Relaxed structures from a DFT study of an adlayer of CN on Ru/Si-terminated CsCl-type RuSi(110)

They can include metastable forms and reference structures, such as a clean host or a free molecule. Learned potentials proposed many of the starting structures, and made any amorphous part.

A slab (C9N9Ru32Si32), relaxed in rev-vdW-DF2 with the first 32 atoms held:
82
Lattice="10.1525 0 0 -3.3842 9.5719 0 0 0 22.5" pbc="T T F"
Ru 0.846 1.196 6
Si 3.384 1.196 6
Ru 5.922 1.196 6
Si 8.46 1.196 6
Si 0 3.59 6
Ru 2.538 3.59 6
Si 5.076 3.59 6
Ru 7.614 3.59 6
Ru -0.846 5.982 6
Si 1.692 5.982 6
Ru 4.23 5.982 6
Si 6.768 5.982 6
Si -1.692 8.375 6
Ru 0.846 8.375 6
Si 3.384 8.375 6
Ru 5.922 8.375 6
Si 0 0 8.072
Ru 2.538 0 8.072
Si 5.076 0 8.072
Ru 7.614 0 8.072
Ru -0.846 2.393 8.072
Si 1.692 2.393 8.072
Ru 4.23 2.393 8.072
Si 6.768 2.393 8.072
Si -1.692 4.786 8.072
Ru 0.846 4.786 8.072
Si 3.384 4.786 8.072
Ru 5.922 4.786 8.072
Ru -2.538 7.179 8.072
Si 0 7.179 8.072
Ru 2.538 7.179 8.072
Si 5.076 7.179 8.072
Ru 2.598 3.538 10.038
Ru 0.837 8.416 10.026
Ru 5.91 8.357 10.022
Ru 0.849 1.249 10.065
Ru 6.025 1.242 10.057
Ru 4.178 6.018 10.064
Si 6.689 5.973 10.133
Si 3.426 1.156 10.206
Si 8.561 1.22 10.193
Si 0.049 3.673 10.229
Ru -0.799 6.004 10.151
Si 1.697 6.079 10.21
Si -1.72 8.377 10.161
Si 3.384 8.435 10.191
Si 5.024 3.555 10.253
Ru 7.651 3.662 10.271
Si 6.81 2.244 12.138
Si 1.877 2.387 12.069
Si 4.926 7.146 12.106
Ru 7.493 7.149 12.147
Ru 7.969 0.02 12.238
Ru 1.332 4.785 12.238
Ru -1.113 9.555 12.236
Ru 4.4 2.031 12.3
Ru -0.685 2.479 12.305
Ru 5.562 4.78 12.296
Ru 2.383 7.623 12.314
Si 7.873 4.879 12.412
Si -0.074 7.157 12.639
Si 0.038 0.003 13.145
C -0.047 4.49 13.447
Si 5.102 0.075 13.605
N -1.244 4.207 13.675
Si 3.388 4.772 13.684
C 7.295 0.268 14.02
C 3.861 2.645 14.029
C 2.839 6.931 14.021
C 7.126 7.626 14.038
C -0.467 9.511 14.037
C -0.067 1.83 14.143
C 5.997 4.713 14.264
C -0.226 6.806 14.484
N 6.771 8.468 14.809
N 6.458 0.414 14.869
N 3.386 3.358 14.873
N 3.245 6.166 14.86
N 0.367 9.501 14.905
N 0.272 1.745 15.27
N 6.288 4.729 15.4
N -0.299 6.555 15.622

A slab (C10N10Ru32Si32), relaxed in rev-vdW-DF2 with the first 32 atoms held:
84
Lattice="10.1525 0 0 -3.3842 9.5719 0 0 0 22.5" pbc="T T F"
Ru 0.846 1.196 6
Si 3.384 1.196 6
Ru 5.922 1.196 6
Si 8.46 1.196 6
Si 0 3.59 6
Ru 2.538 3.59 6
Si 5.076 3.59 6
Ru 7.614 3.59 6
Ru -0.846 5.982 6
Si 1.692 5.982 6
Ru 4.23 5.982 6
Si 6.768 5.982 6
Si -1.692 8.375 6
Ru 0.846 8.375 6
Si 3.384 8.375 6
Ru 5.922 8.375 6
Si 0 0 8.072
Ru 2.538 0 8.072
Si 5.076 0 8.072
Ru 7.614 0 8.072
Ru -0.846 2.393 8.072
Si 1.692 2.393 8.072
Ru 4.23 2.393 8.072
Si 6.768 2.393 8.072
Si -1.692 4.786 8.072
Ru 0.846 4.786 8.072
Si 3.384 4.786 8.072
Ru 5.922 4.786 8.072
Ru -2.538 7.179 8.072
Si 0 7.179 8.072
Ru 2.538 7.179 8.072
Si 5.076 7.179 8.072
Ru 2.554 3.551 10.023
Ru 5.938 8.336 10.024
Ru 0.805 1.228 10.066
Si 3.336 1.179 10.108
Ru 6.043 1.261 10.14
Ru 7.648 3.708 10.126
Ru -0.725 6.046 10.14
Ru 4.189 6.014 10.067
Si 6.719 5.964 10.109
Ru 0.879 8.495 10.125
Si 8.494 1.225 10.241
Si 5.029 3.562 10.183
Si 0.027 3.669 10.174
Si 1.725 6.011 10.241
Si -1.739 8.348 10.183
Si 3.411 8.455 10.173
Si 1.686 2.29 12.081
Si 5.07 7.075 12.081
Ru 4.188 2.201 12.166
Ru -0.891 2.555 12.236
Ru 7.574 6.986 12.167
Ru 2.492 7.341 12.235
Ru 1.303 4.665 12.283
Ru 5.614 4.712 12.255
Ru -1.155 9.499 12.255
Ru 4.687 9.451 12.283
Si 7.905 4.685 12.434
Si 1.135 9.471 12.433
Si 6.679 2.209 12.639
Si -0.09 6.995 12.64
Si 3.448 4.409 13.612
C -0.027 4.492 13.582
Si 6.83 9.197 13.614
C 3.355 9.278 13.581
N -1.22 4.24 13.841
N 2.163 9.026 13.84
C -0.49 1.679 13.899
C 2.894 6.465 13.897
C 3.837 2.425 14.097
C 7.22 7.211 14.096
C 2.42 0.04 14.246
C 5.807 4.825 14.246
C 6.763 2.126 14.506
C -0.004 6.912 14.507
N -0.178 1.039 14.86
N 3.207 5.824 14.857
N 3.427 3.103 14.997
N 6.81 7.89 14.996
N 2.634 0.185 15.392
N 6.022 4.971 15.391
N 6.856 1.985 15.661
N 0.088 6.77 15.662

A slab (C10N10Ru32Si32), relaxed in rev-vdW-DF2 with the first 32 atoms held:
84
Lattice="10.1525 0 0 -3.3842 9.5719 0 0 0 22.5" pbc="T T F"
Ru 0.846 1.196 6
Si 3.384 1.196 6
Ru 5.922 1.196 6
Si 8.46 1.196 6
Si 0 3.59 6
Ru 2.538 3.59 6
Si 5.076 3.59 6
Ru 7.614 3.59 6
Ru -0.846 5.982 6
Si 1.692 5.982 6
Ru 4.23 5.982 6
Si 6.768 5.982 6
Si -1.692 8.375 6
Ru 0.846 8.375 6
Si 3.384 8.375 6
Ru 5.922 8.375 6
Si 0 0 8.072
Ru 2.538 0 8.072
Si 5.076 0 8.072
Ru 7.614 0 8.072
Ru -0.846 2.393 8.072
Si 1.692 2.393 8.072
Ru 4.23 2.393 8.072
Si 6.768 2.393 8.072
Si -1.692 4.786 8.072
Ru 0.846 4.786 8.072
Si 3.384 4.786 8.072
Ru 5.922 4.786 8.072
Ru -2.538 7.179 8.072
Si 0 7.179 8.072
Ru 2.538 7.179 8.072
Si 5.076 7.179 8.072
Ru 2.57 3.534 10.02
Ru 4.192 6 10.048
Ru 5.913 8.338 10.025
Ru 0.81 8.386 10.003
Si 3.414 1.134 10.144
Ru 0.856 1.204 10.055
Ru 5.98 1.274 10.069
Ru -0.861 5.962 10.112
Si 6.718 5.965 10.149
Si 8.559 1.201 10.233
Si 5.008 3.6 10.223
Si 0.063 3.677 10.235
Si 1.692 6.071 10.164
Si -1.72 8.363 10.174
Si 3.394 8.481 10.155
Ru 7.682 3.565 10.417
Si 1.853 2.381 12.047
Si 4.936 7.222 12.078
Ru 7.909 0.051 12.191
Ru 4.252 2.171 12.192
Ru 1.318 4.836 12.212
Ru 7.545 7.155 12.162
Ru 2.397 7.529 12.166
Ru -0.943 9.507 12.209
Ru -0.473 2.373 12.325
Ru 5.57 4.845 12.286
Si 6.555 2.444 12.38
Si 7.893 4.893 12.459
Si -0.086 7.115 12.767
Si 1.468 9.557 13.048
Si 0.049 0.002 13.1
C -0.042 4.4 13.41
C 7.444 1.133 13.744
N -1.234 4.194 13.701
Si 3.386 4.814 13.671
C 2.873 6.966 13.938
C 3.791 2.667 14.015
C 7.05 7.657 14.022
C 2.468 0.108 14.191
C 0.015 1.81 14.217
N 7.052 2.178 14.211
C 5.907 4.936 14.268
C -0.134 6.87 14.609
N 3.238 6.236 14.821
N 6.603 8.494 14.75
N 3.402 3.412 14.872
C 1.869 9.487 14.858
N 2.54 0.268 15.352
N 0.156 1.856 15.384
N 6.178 5.099 15.398
N -0.147 6.628 15.75
N 2.29 9.339 15.936

A slab (C10N10Ru32Si32), relaxed in rev-vdW-DF2 with the first 32 atoms held:
84
Lattice="10.1525 0 0 -3.3842 9.5719 0 0 0 22.5" pbc="T T F"
Ru 0.846 1.196 6
Si 3.384 1.196 6
Ru 5.922 1.196 6
Si 8.46 1.196 6
Si 0 3.59 6
Ru 2.538 3.59 6
Si 5.076 3.59 6
Ru 7.614 3.59 6
Ru -0.846 5.982 6
Si 1.692 5.982 6
Ru 4.23 5.982 6
Si 6.768 5.982 6
Si -1.692 8.375 6
Ru 0.846 8.375 6
Si 3.384 8.375 6
Ru 5.922 8.375 6
Si 0 0 8.072
Ru 2.538 0 8.072
Si 5.076 0 8.072
Ru 7.614 0 8.072
Ru -0.846 2.393 8.072
Si 1.692 2.393 8.072
Ru 4.23 2.393 8.072
Si 6.768 2.393 8.072
Si -1.692 4.786 8.072
Ru 0.846 4.786 8.072
Si 3.384 4.786 8.072
Ru 5.922 4.786 8.072
Ru -2.538 7.179 8.072
Si 0 7.179 8.072
Ru 2.538 7.179 8.072
Si 5.076 7.179 8.072
Ru 0.881 1.191 10.046
Ru 2.574 3.543 10.023
Ru 4.19 6.007 10.049
Ru 5.907 8.35 10.01
Ru 0.815 8.377 10.005
Si 3.438 1.145 10.139
Ru 5.983 1.268 10.063
Si 3.394 8.481 10.141
Si 8.582 1.243 10.223
Si 5.017 3.611 10.23
Ru -0.877 5.964 10.165
Si 6.701 5.992 10.168
Si 1.689 6.067 10.171
Si -1.711 8.377 10.167
Si 0.054 3.663 10.251
Ru 7.612 3.608 10.378
Si 1.853 2.377 12.038
Si 4.915 7.221 12.099
Ru 7.922 0.063 12.158
Ru 4.271 2.184 12.191
Ru -0.507 2.427 12.246
Ru 1.342 4.84 12.225
Ru 7.482 7.264 12.174
Ru 2.414 7.538 12.171
Ru -0.875 9.512 12.191
Ru 5.581 4.858 12.292
Si 6.572 2.493 12.394
Si 7.917 4.994 12.398
Si -0.078 7.14 12.738
Si 0.118 0.043 12.962
Si 4.927 0.02 13.046
C -0.04 4.395 13.406
N -1.249 4.234 13.641
C 7.488 1.143 13.716
Si 3.414 4.806 13.709
C 2.868 6.961 13.945
C 3.767 2.652 14.009
C 6.99 7.692 14.098
C 2.515 0.086 14.177
N 7.108 2.186 14.195
C 5.838 4.852 14.284
C 0.053 1.296 14.351
C -0.137 6.864 14.572
N 3.223 6.234 14.834
N 3.36 3.379 14.873
C 1.913 9.516 14.862
N 6.572 8.041 15.143
N -0.001 2.141 15.165
N 2.536 0.243 15.34
N 6.033 4.881 15.44
N -0.122 6.627 15.715
N 2.306 9.366 15.95

A slab (C12N12Ru32Si32), relaxed in rev-vdW-DF2 with the first 32 atoms held:
88
Lattice="10.1525 0 0 -3.3842 9.5719 0 0 0 22.5" pbc="T T F"
Ru 0.846 1.196 6
Si 3.384 1.196 6
Ru 5.922 1.196 6
Si 8.46 1.196 6
Si 0 3.59 6
Ru 2.538 3.59 6
Si 5.076 3.59 6
Ru 7.614 3.59 6
Ru -0.846 5.982 6
Si 1.692 5.982 6
Ru 4.23 5.982 6
Si 6.768 5.982 6
Si -1.692 8.375 6
Ru 0.846 8.375 6
Si 3.384 8.375 6
Ru 5.922 8.375 6
Si 0 0 8.072
Ru 2.538 0 8.072
Si 5.076 0 8.072
Ru 7.614 0 8.072
Ru -0.846 2.393 8.072
Si 1.692 2.393 8.072
Ru 4.23 2.393 8.072
Si 6.768 2.393 8.072
Si -1.692 4.786 8.072
Ru 0.846 4.786 8.072
Si 3.384 4.786 8.072
Ru 5.922 4.786 8.072
Ru -2.538 7.179 8.072
Si 0 7.179 8.072
Ru 2.538 7.179 8.072
Si 5.076 7.179 8.072
Ru 5.917 1.193 9.923
Ru 7.609 3.586 9.923
Ru -0.852 5.979 9.923
Ru 0.841 8.371 9.923
Si 3.483 1.105 10.176
Si 5.175 3.499 10.176
Si 6.867 5.891 10.176
Si -1.593 8.284 10.176
Si 8.406 1.185 10.265
Ru 0.92 1.252 10.34
Si -0.054 3.578 10.265
Ru 2.612 3.645 10.34
Si 1.638 5.971 10.265
Ru 4.304 6.038 10.34
Si 3.33 8.364 10.265
Ru 5.996 8.431 10.34
Ru 7.018 0.295 12.192
Ru 8.71 2.688 12.192
Ru 0.25 5.081 12.192
Ru 1.941 7.474 12.192
Ru 4.54 2.143 12.27
Ru 6.232 4.536 12.27
Ru -2.228 6.929 12.27
Ru -0.536 9.322 12.27
Si 2.165 2.039 12.363
Si 3.858 4.432 12.363
Si 5.55 6.825 12.363
Si -2.911 9.218 12.363
C 9.401 1.442 13.419
C 0.94 3.834 13.419
C 2.633 6.228 13.419
C 4.324 8.62 13.419
Si 6.731 2.33 13.479
Si 8.424 4.723 13.479
Si -0.037 7.116 13.479
Si 1.655 9.51 13.48
N 9.96 0.434 13.784
N 1.5 2.827 13.784
N 3.192 5.22 13.784
N 4.884 7.613 13.784
C 2.573 0.017 14.251
C 4.265 2.41 14.25
C 5.957 4.803 14.251
C -2.504 7.196 14.251
C 7.052 2.115 15.254
C -1.409 4.508 15.254
C 0.284 6.901 15.254
C 1.976 9.294 15.254
N 2.386 0.192 15.394
N 4.078 2.584 15.394
N 5.77 4.977 15.394
N 7.462 7.37 15.394
N 7.445 1.844 16.316
N -1.017 4.238 16.317
N 0.676 6.63 16.317
N 2.369 9.023 16.317

A slab (C12N12Ru32Si32), relaxed in rev-vdW-DF2 with the first 32 atoms held:
88
Lattice="10.1525 0 0 -3.3842 9.5719 0 0 0 22.5" pbc="T T F"
Ru 0.846 1.196 6
Si 3.384 1.196 6
Ru 5.922 1.196 6
Si 8.46 1.196 6
Si 0 3.59 6
Ru 2.538 3.59 6
Si 5.076 3.59 6
Ru 7.614 3.59 6
Ru -0.846 5.982 6
Si 1.692 5.982 6
Ru 4.23 5.982 6
Si 6.768 5.982 6
Si -1.692 8.375 6
Ru 0.846 8.375 6
Si 3.384 8.375 6
Ru 5.922 8.375 6
Si 0 0 8.072
Ru 2.538 0 8.072
Si 5.076 0 8.072
Ru 7.614 0 8.072
Ru -0.846 2.393 8.072
Si 1.692 2.393 8.072
Ru 4.23 2.393 8.072
Si 6.768 2.393 8.072
Si -1.692 4.786 8.072
Ru 0.846 4.786 8.072
Si 3.384 4.786 8.072
Ru 5.922 4.786 8.072
Ru -2.538 7.179 8.072
Si 0 7.179 8.072
Ru 2.538 7.179 8.072
Si 5.076 7.179 8.072
Ru 7.591 3.594 9.994
Ru -0.867 5.962 9.991
Ru 0.789 8.369 10.006
Ru 5.871 1.177 10.087
Si 1.723 6.048 10.089
Si 6.889 5.963 10.15
Si -1.596 8.363 10.145
Si 3.467 1.219 10.178
Ru 0.862 1.335 10.249
Si -0.038 3.641 10.223
Si 5.187 3.573 10.199
Ru 2.599 3.702 10.212
Ru 4.353 6.063 10.178
Si 3.396 8.403 10.25
Ru 6.029 8.485 10.211
Si 8.377 1.223 10.486
Ru 2.71 0.1 12.248
Si 1.964 2.36 12.219
Si 3.668 4.847 12.172
Ru 0.45 5.715 12.231
Si 5.489 7.162 12.2
Si -3.024 9.484 12.239
Ru 4.35 2.549 12.337
Ru 8.69 3.316 12.337
Ru 6.12 4.88 12.292
Ru -2.263 7.218 12.261
Ru 1.935 8.66 12.335
Ru 6.971 1.209 12.607
C 2.072 6.877 12.984
C 0.277 3.97 13.115
C 3.747 8.8 13.121
N 2.561 5.75 13.204
C 8.665 1.12 13.412
N 4.641 8.013 13.408
N 1.044 3.074 13.501
Si -1.786 5.266 13.533
Si -0.062 7.638 13.498
N 9.736 0.612 13.641
Si 6.547 3.106 13.819
Si 4.651 0.758 13.915
C 5.465 5.407 14.136
C 2.423 0.436 14.223
C 3.823 2.979 14.244
C -2.639 7.536 14.223
N 5.043 5.754 15.172
N 3.5 3.249 15.339
C -1.345 5.026 15.281
C 0.281 7.474 15.274
N 2.285 0.608 15.38
N 7.323 7.725 15.363
C 5.254 0.487 15.6
C 6.602 3.154 15.631
N -0.875 4.669 16.288
N 0.681 7.278 16.351
N 5.808 0.19 16.581
N 6.657 3.125 16.794

A slab (C12N12Ru32Si32), relaxed in rev-vdW-DF2 with the first 32 atoms held:
88
Lattice="10.1525 0 0 -3.3842 9.5719 0 0 0 22.5" pbc="T T F"
Ru 0.846 1.196 6
Si 3.384 1.196 6
Ru 5.922 1.196 6
Si 8.46 1.196 6
Si 0 3.59 6
Ru 2.538 3.59 6
Si 5.076 3.59 6
Ru 7.614 3.59 6
Ru -0.846 5.982 6
Si 1.692 5.982 6
Ru 4.23 5.982 6
Si 6.768 5.982 6
Si -1.692 8.375 6
Ru 0.846 8.375 6
Si 3.384 8.375 6
Ru 5.922 8.375 6
Si 0 0 8.072
Ru 2.538 0 8.072
Si 5.076 0 8.072
Ru 7.614 0 8.072
Ru -0.846 2.393 8.072
Si 1.692 2.393 8.072
Ru 4.23 2.393 8.072
Si 6.768 2.393 8.072
Si -1.692 4.786 8.072
Ru 0.846 4.786 8.072
Si 3.384 4.786 8.072
Ru 5.922 4.786 8.072
Ru -2.538 7.179 8.072
Si 0 7.179 8.072
Ru 2.538 7.179 8.072
Si 5.076 7.179 8.072
Ru 5.917 1.192 9.923
Ru 7.609 3.586 9.924
Ru -0.851 5.978 9.923
Ru 0.841 8.371 9.924
Si 3.483 1.105 10.175
Si 5.175 3.498 10.175
Si 6.867 5.891 10.175
Si -1.593 8.284 10.175
Si 8.405 1.184 10.267
Ru 0.918 1.251 10.342
Si -0.056 3.577 10.267
Ru 2.611 3.643 10.341
Si 1.637 5.969 10.266
Ru 4.301 6.037 10.342
Si 3.329 8.364 10.266
Ru 5.994 8.429 10.341
Ru 7.014 0.295 12.194
Ru 8.708 2.686 12.194
Ru 0.247 5.08 12.193
Ru 1.942 7.471 12.194
Ru 4.539 2.142 12.27
Ru 6.231 4.535 12.27
Ru -2.229 6.929 12.27
Ru -0.536 9.321 12.27
Si 2.165 2.039 12.363
Si 3.856 4.432 12.363
Si 5.55 6.826 12.362
Si -2.911 9.219 12.362
C 9.399 1.439 13.421
C 0.937 3.833 13.419
C 2.632 6.224 13.423
C 4.322 8.618 13.419
Si 6.728 2.331 13.48
Si 8.42 4.723 13.479
Si -0.039 7.117 13.48
Si 1.652 9.508 13.481
N 9.96 0.432 13.786
N 1.499 2.827 13.785
N 3.192 5.217 13.787
N 4.883 7.612 13.784
C 2.571 0.013 14.251
C 4.264 2.405 14.251
C 5.955 4.799 14.25
C -2.505 7.192 14.25
C 7.05 2.115 15.254
C -1.412 4.509 15.254
C 0.282 6.901 15.254
C 1.974 9.294 15.256
N 2.384 0.185 15.394
N 4.079 2.576 15.395
N 5.769 4.97 15.395
N 7.462 7.363 15.395
N 7.446 1.843 16.315
N -1.019 4.239 16.317
N 0.677 6.63 16.316
N 2.366 9.025 16.319

A slab (C12N12Ru32Si32), relaxed in rev-vdW-DF2 with the first 32 atoms held:
88
Lattice="10.1525 0 0 -3.3842 9.5719 0 0 0 22.5" pbc="T T F"
Ru 0.846 1.196 6
Si 3.384 1.196 6
Ru 5.922 1.196 6
Si 8.46 1.196 6
Si 0 3.59 6
Ru 2.538 3.59 6
Si 5.076 3.59 6
Ru 7.614 3.59 6
Ru -0.846 5.982 6
Si 1.692 5.982 6
Ru 4.23 5.982 6
Si 6.768 5.982 6
Si -1.692 8.375 6
Ru 0.846 8.375 6
Si 3.384 8.375 6
Ru 5.922 8.375 6
Si 0 0 8.072
Ru 2.538 0 8.072
Si 5.076 0 8.072
Ru 7.614 0 8.072
Ru -0.846 2.393 8.072
Si 1.692 2.393 8.072
Ru 4.23 2.393 8.072
Si 6.768 2.393 8.072
Si -1.692 4.786 8.072
Ru 0.846 4.786 8.072
Si 3.384 4.786 8.072
Ru 5.922 4.786 8.072
Ru -2.538 7.179 8.072
Si 0 7.179 8.072
Ru 2.538 7.179 8.072
Si 5.076 7.179 8.072
Ru 5.866 1.19 10.006
Ru -0.87 5.987 9.994
Ru 0.824 8.355 9.991
Si 3.481 1.184 10.144
Ru 7.563 3.57 10.088
Si -1.572 8.356 10.15
Si 3.416 8.442 10.089
Si 8.473 1.225 10.25
Ru 0.953 1.306 10.21
Si 5.16 3.612 10.178
Ru 2.555 3.728 10.248
Si 1.652 6.032 10.227
Si 6.879 5.966 10.2
Ru 4.289 6.097 10.214
Ru 6.045 8.456 10.179
Si -0.082 3.617 10.484
Si 2.054 2.307 12.238
Ru 4.404 2.493 12.248
Si 3.658 4.753 12.22
Si 5.359 7.24 12.173
Ru 2.143 8.102 12.229
Si -2.972 9.557 12.2
Ru 2.813 0.041 12.261
Ru 7.013 1.483 12.334
Ru 6.043 4.943 12.339
Ru 0.225 5.713 12.341
Ru -2.341 7.275 12.292
Ru 8.665 3.607 12.607
C 3.765 9.271 12.983
C 8.825 1.626 13.121
C 1.97 6.354 13.115
N 4.253 8.145 13.207
N 9.719 0.839 13.408
C 0.209 3.52 13.411
Si 5.017 0.456 13.493
N 2.744 5.467 13.504
Si -0.094 7.663 13.535
N 1.277 3.007 13.64
Si -1.92 5.502 13.821
Si 6.343 3.15 13.916
C 7.151 7.804 14.134
C 2.439 0.355 14.224
C 4.118 2.826 14.223
C 5.517 5.369 14.247
N 6.726 8.151 15.169
C 5.36 0.291 15.27
N 5.197 5.637 15.344
C 0.349 7.416 15.282
N 2.247 0.543 15.364
N 3.982 2.995 15.38
C 6.952 2.877 15.599
C -1.866 5.553 15.633
N 5.757 0.095 16.348
N 0.826 7.046 16.281
N 7.513 2.578 16.576
N -1.81 5.524 16.797

A slab (C14N14Ru32Si32), relaxed in rev-vdW-DF2 with the first 32 atoms held:
92
Lattice="10.1525 0 0 -3.3842 9.5719 0 0 0 22.5" pbc="T T F"
Ru 0.846 1.196 6
Si 3.384 1.196 6
Ru 5.922 1.196 6
Si 8.46 1.196 6
Si 0 3.59 6
Ru 2.538 3.59 6
Si 5.076 3.59 6
Ru 7.614 3.59 6
Ru -0.846 5.982 6
Si 1.692 5.982 6
Ru 4.23 5.982 6
Si 6.768 5.982 6
Si -1.692 8.375 6
Ru 0.846 8.375 6
Si 3.384 8.375 6
Ru 5.922 8.375 6
Si 0 0 8.072
Ru 2.538 0 8.072
Si 5.076 0 8.072
Ru 7.614 0 8.072
Ru -0.846 2.393 8.072
Si 1.692 2.393 8.072
Ru 4.23 2.393 8.072
Si 6.768 2.393 8.072
Si -1.692 4.786 8.072
Ru 0.846 4.786 8.072
Si 3.384 4.786 8.072
Ru 5.922 4.786 8.072
Ru -2.538 7.179 8.072
Si 0 7.179 8.072
Ru 2.538 7.179 8.072
Si 5.076 7.179 8.072
Si 5.072 3.54 10.049
Ru -0.82 5.986 10.007
Ru 4.202 6.031 9.999
Ru 0.864 1.196 10.062
Ru 5.95 1.22 10.076
Ru 2.603 3.64 10.121
Ru 7.615 3.648 10.052
Ru 5.976 8.33 10.11
Ru 0.833 8.437 10.058
Si 8.463 1.252 10.23
Si 0.078 3.586 10.22
Si 6.778 6.016 10.236
Si 1.658 6.053 10.162
Si -1.599 8.355 10.154
Si 3.439 8.462 10.16
Si 3.408 1.225 10.252
Si 6.771 9.396 12.034
Ru 0.747 5.004 12.14
Ru 2.593 7.454 12.105
N 7.842 3.735 12.2
Si 6.185 4.263 12.164
Ru -2.348 7.125 12.207
Ru 7.779 0.149 12.281
Ru 4.436 2.53 12.266
C -1.029 3.757 12.251
Si 3.381 4.824 12.285
Ru 2.444 0.045 12.414
Ru 5.261 6.418 12.496
Ru 0.184 2.216 12.617
Si 5.06 0.126 12.891
Si 0.19 7.405 12.916
Si 2.401 2.24 13.46
C 3.946 7.885 13.497
C 7.608 1.458 13.664
C 2.314 4.932 13.829
C -2.065 5.898 13.783
C 5.21 3.155 13.964
C -1.998 9.205 14.047
C 5.572 6.333 14.343
N 4.459 8.69 14.333
N 1.277 5.04 14.412
C -0.163 2.692 14.465
N 8.031 5.085 14.646
C 5.162 0.185 14.748
N 7.482 1.965 14.729
C 0.09 7.355 14.782
N 5.808 3.667 14.863
N -2.829 8.987 14.895
C 2.571 2.33 15.292
N -0.663 3.133 15.448
Si 7.676 3.547 15.477
N 5.755 6.685 15.494
Si 5.774 8.424 15.477
N 5.256 0.304 15.904
N -0.145 7.361 15.925
N 2.686 2.371 16.452
C 5.433 9.274 17.033
C 7.329 3.769 17.24
N 8.597 0.33 17.986
N 7.093 3.974 18.359

A slab (C14N14Ru32Si32), relaxed in rev-vdW-DF2 with the first 32 atoms held:
92
Lattice="10.1525 0 0 -3.3842 9.5719 0 0 0 22.5" pbc="T T F"
Ru 0.846 1.196 6
Si 3.384 1.196 6
Ru 5.922 1.196 6
Si 8.46 1.196 6
Si 0 3.59 6
Ru 2.538 3.59 6
Si 5.076 3.59 6
Ru 7.614 3.59 6
Ru -0.846 5.982 6
Si 1.692 5.982 6
Ru 4.23 5.982 6
Si 6.768 5.982 6
Si -1.692 8.375 6
Ru 0.846 8.375 6
Si 3.384 8.375 6
Ru 5.922 8.375 6
Si 0 0 8.072
Ru 2.538 0 8.072
Si 5.076 0 8.072
Ru 7.614 0 8.072
Ru -0.846 2.393 8.072
Si 1.692 2.393 8.072
Ru 4.23 2.393 8.072
Si 6.768 2.393 8.072
Si -1.692 4.786 8.072
Ru 0.846 4.786 8.072
Si 3.384 4.786 8.072
Ru 5.922 4.786 8.072
Ru -2.538 7.179 8.072
Si 0 7.179 8.072
Ru 2.538 7.179 8.072
Si 5.076 7.179 8.072
Ru 0.868 1.211 10.062
Ru 2.592 3.566 10.108
Si 5.029 3.644 10.109
Ru 7.617 3.577 10.116
Ru -0.824 5.997 10.062
Ru 0.9 8.352 10.108
Si 3.337 8.429 10.11
Ru 5.925 8.361 10.115
Si 3.381 1.186 10.157
Ru 5.897 1.237 10.175
Si -0.052 3.587 10.215
Si 1.69 5.972 10.157
Ru 4.205 6.022 10.174
Si -1.744 8.373 10.214
Si 8.492 1.176 10.254
Si 6.8 5.962 10.253
Si 6.499 2.68 12.026
Si 4.81 7.463 12.025
Si 1.686 2.171 12.172
Ru -0.716 2.259 12.241
Ru 0.946 4.648 12.162
Si 3.321 4.745 12.247
Ru -2.409 7.047 12.241
Si -0.005 6.959 12.173
Ru -0.744 9.434 12.162
Si 1.632 9.532 12.248
Ru 7.423 0.08 12.353
Ru 4.111 2.342 12.393
Ru 5.727 4.87 12.356
Ru 2.42 7.127 12.392
C 7.639 1.993 13.324
C 5.949 6.776 13.329
C 0.015 1.263 13.717
C -1.675 6.051 13.716
C 4.98 1.439 13.993
C 3.285 6.223 13.993
C 3.026 2.667 14.058
C 0.587 4.298 14.056
C 1.335 7.457 14.057
C -1.106 9.084 14.056
N 8.289 2.636 14.178
C 6.103 4.374 14.197
N 6.594 7.421 14.184
C 4.411 9.161 14.197
N 0.064 0.816 14.816
N -1.627 5.601 14.813
N 5.368 0.976 15.001
N 3.671 5.76 15.002
N 2.57 2.665 15.14
N 0.128 3.988 15.103
N 0.88 7.457 15.139
N -1.566 8.773 15.102
N 6.573 4.112 15.25
N 4.88 8.899 15.251
Si 8.457 3.926 15.405
Si 6.763 8.713 15.409
C 8.493 3.405 17.144
C 6.8 8.198 17.149
N 8.53 2.986 18.227
N 6.839 7.786 18.235
